Relaxed surfaces of Bi12Sc15TaS20Ca16 (R3m)

Miller indices refer to the conventional cell with roughly a = 8.1 Å, c = 80.0 Å. A slab's termination, or an adsorbate's site, needn't be the most stable one. Unless it was free, the lattice is the bulk crystal's, which may come from another functional.

A (01-18) slab (24 Bi, 32 Ca, 40 S, 30 Sc and 2 Ta atoms, net moment 2.6 μB), relaxed in RPBE with the first 64 atoms held:
128
Lattice="8.1917 0 0 0 33.1831 0 0 0 24.2666" pbc="T T F"
Sc 2.042 31.497 10.416
Sc 6.15 31.497 10.416
Bi 0 0.502 10.499
Bi 4.096 0.492 10.52
Sc 2.059 2.678 10.562
Sc 6.133 2.678 10.562
S 0 21.454 10.645
S 4.096 21.456 10.648
Ca 2.046 23.488 10.618
Ca 6.146 23.488 10.618
S 0 25.546 10.608
S 4.096 25.544 10.607
Ca 2.048 27.564 10.569
Ca 6.144 27.564 10.569
S 0 29.64 10.573
S 4.096 29.637 10.568
Bi 0 4.864 10.715
Bi 4.096 4.875 10.656
Sc 2.031 7.044 10.71
Sc 6.16 7.044 10.71
S 0 13.268 10.722
S 4.096 13.273 10.726
Ca 2.014 15.335 10.694
Ca 6.178 15.335 10.694
S 0 17.381 10.699
S 4.096 17.359 10.682
Ca 2.052 19.406 10.662
Ca 6.14 19.406 10.662
Bi 0 9.253 10.815
Bi 4.096 9.235 10.928
Sc 2.061 11.441 10.885
Sc 6.131 11.441 10.885
Sc 0 29.494 13.347
Sc 4.096 29.469 13.338
Bi 2.068 31.672 13.406
Bi 6.124 31.672 13.406
Sc 0 0.645 13.492
Sc 4.096 0.721 13.53
Ca 0 21.464 13.532
Ca 4.096 21.464 13.535
S 2.048 23.522 13.521
S 6.144 23.522 13.521
Ca 0 25.541 13.483
Ca 4.096 25.54 13.482
S 2.046 27.619 13.484
S 6.146 27.619 13.484
Bi 2 2.889 13.561
Bi 6.192 2.889 13.561
Sc 4.096 5.006 13.648
S 2.049 11.245 13.637
S 6.143 11.245 13.637
Ca 0 13.314 13.633
S 2.047 15.336 13.597
S 6.145 15.336 13.597
Ca 0 17.38 13.582
Ca 4.096 17.368 13.568
S 2.049 19.431 13.561
S 6.142 19.431 13.561
Sc 0 5.182 13.747
Bi 2.137 7.301 13.715
Bi 6.054 7.301 13.715
Ca 4.096 13.279 13.657
Sc 0 9.406 13.818
Ta 4.096 9.586 13.924
Bi 2.029 2.579 7.292
Bi 6.162 2.579 7.292
Bi 2.09 7.032 7.485
Bi 6.102 7.032 7.485
Bi 1.968 11.412 7.572
Bi 6.224 11.412 7.572
Sc 0 0.331 7.693
Sc 4.096 0.363 7.706
Sc 4.096 4.761 7.75
S 2.047 23.444 7.713
S 6.144 23.444 7.713
S 2.048 27.541 7.665
S 6.144 27.541 7.665
S 2.05 31.651 7.678
S 6.142 31.651 7.678
Sc 0 4.835 7.789
S 2.052 19.334 7.754
S 6.14 19.334 7.754
Ca 0 21.39 7.835
Ca 4.096 21.397 7.836
Ca 0 25.486 7.798
Ca 4.096 25.486 7.798
Ca 0 29.548 7.779
Ca 4.096 29.55 7.777
Sc 0 9.117 7.92
S 1.993 15.173 7.862
S 6.199 15.173 7.862
Ca 0 17.274 7.911
Ca 4.096 17.319 7.911
Sc 4.096 9.266 8.031
Sc 4.096 13.403 8.188
Ta 0 13.45 8.327
Sc 2.049 27.513 16.034
Sc 6.143 27.513 16.034
Ca 2.047 23.54 16.303
Ca 6.144 23.54 16.303
S 0 25.665 16.318
S 4.096 25.664 16.317
Sc 2.047 31.767 16.304
Sc 6.145 31.767 16.304
Ca 2.078 11.37 16.406
Ca 6.114 11.37 16.406
Ca 2.044 15.399 16.4
Ca 6.148 15.399 16.4
Ca 2.05 19.465 16.365
Ca 6.141 19.465 16.365
S 0 21.538 16.448
S 4.096 21.539 16.45
Sc 2.044 2.968 16.474
Sc 6.148 2.968 16.474
Sc 2.067 7.454 16.514
Sc 6.124 7.454 16.514
S 0 9.282 16.517
S 0 13.359 16.535
S 0 17.446 16.493
S 4.096 17.446 16.487
S 4.096 9.29 16.559
S 4.096 13.381 16.556
Bi 0 29.57 16.639
Bi 4.096 29.569 16.635
Bi 0 0.749 16.757
Bi 4.096 0.756 16.772
Bi 4.096 5.198 16.903
Bi 0 5.21 16.959

A (01-18) slab (24 Bi, 32 Ca, 40 S, 30 Sc and 2 Ta atoms, net moment 2.1 μB), relaxed in RPBE with the first 64 atoms held:
128
Lattice="8.1917 0 0 0 33.1831 0 0 0 24.2666" pbc="T T F"
Bi 2.03 2.579 6.042
Bi 6.162 2.579 6.042
Bi 2.09 7.032 6.235
Bi 6.102 7.032 6.235
Bi 1.968 11.412 6.322
Bi 6.223 11.412 6.322
Sc 0 0.331 6.443
S 2.048 27.541 6.415
S 6.144 27.541 6.415
S 2.05 31.651 6.428
S 6.142 31.651 6.428
Sc 4.096 0.363 6.456
Sc 0 4.835 6.539
Sc 4.096 4.761 6.5
S 2.052 19.334 6.504
S 6.14 19.334 6.504
S 2.047 23.444 6.463
S 6.144 23.444 6.463
Ca 0 25.486 6.548
Ca 4.096 25.486 6.548
Ca 0 29.548 6.529
Ca 4.096 29.55 6.527
S 1.992 15.173 6.612
S 6.199 15.173 6.612
Ca 0 21.39 6.585
Ca 4.096 21.397 6.586
Sc 0 9.117 6.67
Ca 0 17.273 6.661
Ca 4.096 17.319 6.661
Sc 4.096 9.266 6.781
Sc 4.096 13.403 6.938
Ta 0 13.449 7.078
Bi 0 0.502 9.249
Sc 2.042 31.497 9.166
Sc 6.15 31.497 9.166
Bi 4.096 0.492 9.27
Sc 2.059 2.678 9.312
Sc 6.133 2.678 9.312
Ca 2.048 27.564 9.319
Ca 6.144 27.564 9.319
S 0 29.64 9.323
S 4.096 29.637 9.318
Bi 4.096 4.875 9.406
Ca 2.014 15.335 9.444
Ca 6.178 15.335 9.444
S 0 17.381 9.449
S 4.096 17.359 9.432
Ca 2.052 19.406 9.412
Ca 6.14 19.406 9.412
S 0 21.454 9.395
S 4.096 21.456 9.398
Ca 2.046 23.488 9.368
Ca 6.146 23.488 9.368
S 0 25.546 9.358
S 4.096 25.544 9.357
Bi 0 4.864 9.465
Sc 2.031 7.044 9.46
Sc 6.16 7.044 9.46
S 0 13.268 9.472
S 4.096 13.273 9.476
Bi 0 9.253 9.565
Sc 2.061 11.441 9.635
Sc 6.131 11.441 9.635
Bi 4.096 9.235 9.678
S 2.048 23.536 12.232
S 6.144 23.536 12.232
Ca 0 25.563 12.201
Ca 4.096 25.562 12.2
S 2.047 27.658 12.182
S 6.145 27.658 12.182
Sc 0 29.527 12.189
Sc 4.096 29.51 12.184
Bi 2.063 31.69 12.152
Bi 6.129 31.69 12.152
Bi 2.007 2.866 12.312
Bi 6.185 2.866 12.312
Bi 2.136 7.284 12.347
Bi 6.056 7.284 12.347
S 2.062 11.272 12.331
S 6.13 11.272 12.331
S 2.047 15.358 12.329
S 6.145 15.358 12.329
Ca 4.096 17.381 12.346
S 2.05 19.449 12.295
S 6.142 19.449 12.295
Ca 0 21.477 12.298
Ca 4.096 21.479 12.3
Sc 0 0.642 12.418
Sc 4.096 0.7 12.439
Ca 0 13.307 12.365
Ca 4.096 13.298 12.408
Ca 0 17.39 12.355
Sc 4.096 4.972 12.523
Sc 0 9.432 12.538
Sc 0 5.128 12.591
Ta 4.096 9.627 12.554
Sc 2.048 27.523 14.745
Sc 6.144 27.523 14.745
Ca 2.048 23.561 15.023
Ca 6.144 23.561 15.023
S 0 25.671 15.033
S 4.096 25.671 15.033
Ca 2.081 11.364 15.102
Ca 6.11 11.364 15.102
Ca 2.041 15.397 15.138
Ca 6.151 15.397 15.138
Ca 2.05 19.477 15.108
Ca 6.141 19.477 15.108
Sc 2.048 31.752 15.063
Sc 6.144 31.752 15.063
Sc 2.041 2.953 15.234
Sc 6.151 2.953 15.234
Sc 2.075 7.453 15.154
Sc 6.116 7.453 15.154
S 0 9.281 15.207
S 4.096 9.29 15.207
S 0 17.454 15.244
S 4.096 17.453 15.24
S 0 21.552 15.191
S 4.096 21.554 15.192
S 0 13.357 15.26
S 4.096 13.382 15.292
Bi 0 29.558 15.425
Bi 4.096 29.557 15.422
Bi 0 0.734 15.6
Bi 4.096 0.743 15.612
Bi 0 5.218 15.726
Bi 4.096 5.204 15.68

A (01-18) slab with H added as an adsorbate (24 Bi, 32 Ca, 1 H, 40 S, 30 Sc and 2 Ta atoms, net moment 0.8 μB), relaxed in RPBE with the first 64 atoms held:
129
Lattice="8.1917 0 0 0 33.1831 0 0 0 24.2666" pbc="T T F"
Bi 0 5.209 6.057
Bi 4.096 5.198 6.113
Bi 4.096 0.755 6.244
Bi 0 0.749 6.26
Bi 0 29.569 6.378
Bi 4.096 29.569 6.38
Sc 2.044 2.968 6.543
Sc 6.148 2.968 6.543
Sc 2.068 7.454 6.503
Sc 6.124 7.454 6.503
S 0 9.281 6.5
S 4.096 9.29 6.457
S 0 13.359 6.482
S 4.096 13.381 6.461
S 0 17.446 6.524
S 4.096 17.446 6.53
Ca 2.078 11.37 6.611
Ca 6.114 11.37 6.611
Ca 2.044 15.399 6.616
Ca 6.148 15.399 6.616
S 0 21.538 6.569
S 4.096 21.539 6.567
Ca 2.05 19.465 6.651
Ca 6.141 19.465 6.651
Ca 2.047 23.54 6.714
Ca 6.144 23.54 6.714
S 0 25.665 6.699
S 4.096 25.664 6.699
Sc 2.047 31.767 6.713
Sc 6.145 31.767 6.713
Sc 2.049 27.513 6.983
Sc 6.143 27.513 6.983
Ta 4.096 9.586 9.092
Sc 0 9.406 9.198
Sc 0 5.182 9.27
Bi 2.137 7.301 9.302
Bi 6.054 7.301 9.302
Sc 4.096 5.006 9.369
S 2.049 11.245 9.379
S 6.143 11.245 9.379
Ca 0 13.314 9.383
Ca 4.096 13.279 9.36
S 2.047 15.336 9.419
S 6.145 15.336 9.419
Ca 0 17.38 9.435
Ca 4.096 17.368 9.448
Sc 0 0.645 9.525
Sc 4.096 0.721 9.487
Bi 2 2.889 9.456
Bi 6.192 2.889 9.456
S 2.049 19.431 9.455
S 6.142 19.431 9.455
Ca 0 21.464 9.485
Ca 4.096 21.464 9.482
S 2.048 23.522 9.496
S 6.144 23.522 9.496
Ca 0 25.541 9.533
Ca 4.096 25.54 9.535
S 2.046 27.619 9.532
S 6.146 27.619 9.532
Bi 2.068 31.672 9.61
Bi 6.124 31.672 9.61
Sc 0 29.494 9.669
Sc 4.096 29.469 9.678
Bi 4.096 9.307 12.05
Bi 0 9.246 12.17
S 0 13.275 12.22
Bi 0 4.935 12.3
S 4.096 13.244 12.252
Ca 2.021 15.322 12.266
Ca 6.17 15.322 12.266
S 0 17.363 12.3
S 4.096 17.364 12.284
Bi 0 0.549 12.423
Bi 4.096 0.55 12.399
Bi 4.096 4.921 12.354
Sc 1.974 11.476 12.405
Sc 6.217 11.476 12.405
Ca 2.047 19.391 12.37
Ca 6.144 19.391 12.37
S 0 21.445 12.364
S 4.096 21.445 12.365
Ca 2.048 23.482 12.426
Ca 6.144 23.482 12.426
S 0 25.537 12.404
S 4.096 25.537 12.404
S 0 29.633 12.402
S 4.096 29.63 12.405
Sc 2.06 7.104 12.495
Sc 6.132 7.104 12.495
Ca 2.047 27.572 12.46
Ca 6.144 27.572 12.46
Sc 2.047 2.742 12.582
Sc 6.145 2.742 12.582
Sc 2.045 31.503 12.581
Sc 6.147 31.503 12.581
Ta 0 13.274 14.833
Sc 4.096 13.478 14.799
Sc 4.096 9.264 14.964
S 2.061 15.2 15.046
S 6.131 15.2 15.046
Sc 0 9.239 15.084
Ca 0 17.232 15.108
Ca 4.096 17.307 15.069
Sc 0 0.367 15.239
Sc 4.096 0.377 15.222
Sc 0 4.855 15.236
Ca 0 21.379 15.181
Ca 4.096 21.385 15.181
Ca 0 25.491 15.218
Ca 4.096 25.492 15.217
Ca 0 29.571 15.206
Ca 4.096 29.572 15.208
Sc 4.096 4.841 15.273
S 2.045 19.326 15.256
S 6.147 19.326 15.256
S 2.048 23.447 15.312
S 6.144 23.447 15.312
S 2.048 27.557 15.343
S 6.144 27.557 15.343
S 2.05 31.673 15.29
S 6.142 31.673 15.29
Bi 2.058 7.08 15.626
Bi 6.133 7.08 15.626
Bi 2.048 11.416 15.589
Bi 6.144 11.416 15.589
Bi 2.042 2.606 15.751
Bi 6.15 2.606 15.751
H 0 13.69 16.57

A (01-18) slab (24 Bi, 32 Ca, 40 S, 30 Sc and 2 Ta atoms, net moment 2.7 μB), relaxed in RPBE with the first 64 atoms held:
128
Lattice="8.1917 0 0 0 33.1831 0 0 0 24.2666" pbc="T T F"
Bi 0 5.209 6.057
Bi 4.096 5.198 6.113
Bi 4.096 0.755 6.244
Bi 0 0.749 6.26
Bi 0 29.569 6.378
Bi 4.096 29.569 6.38
Sc 2.044 2.968 6.543
Sc 6.148 2.968 6.543
Sc 2.068 7.454 6.503
Sc 6.124 7.454 6.503
S 0 9.281 6.5
S 4.096 9.29 6.457
S 0 13.359 6.482
S 4.096 13.381 6.461
S 0 17.446 6.524
S 4.096 17.446 6.53
Ca 2.078 11.37 6.611
Ca 6.114 11.37 6.611
Ca 2.044 15.399 6.616
Ca 6.148 15.399 6.616
S 0 21.538 6.569
S 4.096 21.539 6.567
Ca 2.05 19.465 6.651
Ca 6.141 19.465 6.651
Ca 2.047 23.54 6.714
Ca 6.144 23.54 6.714
S 0 25.665 6.699
S 4.096 25.664 6.699
Sc 2.047 31.767 6.713
Sc 6.145 31.767 6.713
Sc 2.049 27.513 6.983
Sc 6.143 27.513 6.983
Ta 4.096 9.586 9.092
Sc 0 9.406 9.198
Sc 0 5.182 9.27
Bi 2.137 7.301 9.302
Bi 6.054 7.301 9.302
Sc 4.096 5.006 9.369
S 2.049 11.245 9.379
S 6.143 11.245 9.379
Ca 0 13.314 9.383
Ca 4.096 13.279 9.36
S 2.047 15.336 9.419
S 6.145 15.336 9.419
Ca 0 17.38 9.435
Ca 4.096 17.368 9.448
Sc 0 0.645 9.525
Sc 4.096 0.721 9.487
Bi 2 2.889 9.456
Bi 6.192 2.889 9.456
S 2.049 19.431 9.455
S 6.142 19.431 9.455
Ca 0 21.464 9.485
Ca 4.096 21.464 9.482
S 2.048 23.522 9.496
S 6.144 23.522 9.496
Ca 0 25.541 9.533
Ca 4.096 25.54 9.535
S 2.046 27.619 9.532
S 6.146 27.619 9.532
Bi 2.068 31.672 9.61
Bi 6.124 31.672 9.61
Sc 0 29.494 9.669
Sc 4.096 29.469 9.678
Bi 4.096 9.458 12.087
Bi 0 9.303 12.175
S 0 13.334 12.222
Bi 0 5.011 12.306
S 4.096 13.268 12.346
Ca 2.028 15.326 12.309
Ca 6.163 15.326 12.309
S 0 17.382 12.304
S 4.096 17.378 12.304
Bi 0 0.581 12.422
Bi 4.096 0.591 12.4
Bi 4.096 4.971 12.356
Ca 2.048 19.402 12.369
Ca 6.144 19.402 12.369
S 0 21.46 12.366
S 4.096 21.461 12.365
Ca 2.048 23.497 12.425
Ca 6.144 23.497 12.425
S 0 25.553 12.404
S 4.096 25.553 12.404
S 0 29.654 12.402
S 4.096 29.651 12.406
Sc 2.088 7.199 12.499
Sc 6.104 7.199 12.499
Ca 2.047 27.589 12.46
Ca 6.145 27.589 12.46
Sc 2.037 2.795 12.575
Sc 6.155 2.795 12.575
Sc 2.048 31.53 12.578
Sc 6.143 31.53 12.578
Sc 1.874 11.584 12.749
Sc 6.318 11.584 12.749
Ta 0 13.23 14.718
Sc 4.096 13.509 14.89
Sc 4.096 9.358 15.001
Sc 0 9.4 15.105
S 1.994 15.209 15.12
S 6.197 15.209 15.12
Ca 0 17.28 15.102
Ca 4.096 17.33 15.085
Sc 0 0.404 15.237
Sc 4.096 0.407 15.219
Sc 0 4.915 15.237
Ca 0 21.404 15.18
Ca 4.096 21.41 15.18
Ca 0 25.515 15.217
Ca 4.096 25.516 15.217
Ca 0 29.599 15.205
Ca 4.096 29.597 15.207
Sc 4.096 4.92 15.279
S 2.051 19.355 15.263
S 6.141 19.355 15.263
S 2.047 23.471 15.313
S 6.144 23.471 15.313
S 2.047 27.583 15.344
S 6.144 27.583 15.344
S 2.05 31.706 15.287
S 6.142 31.706 15.287
Bi 2.046 7.151 15.625
Bi 6.146 7.151 15.625
Bi 2.047 2.653 15.742
Bi 6.145 2.653 15.742
Bi 2.051 11.504 15.859
Bi 6.141 11.504 15.859
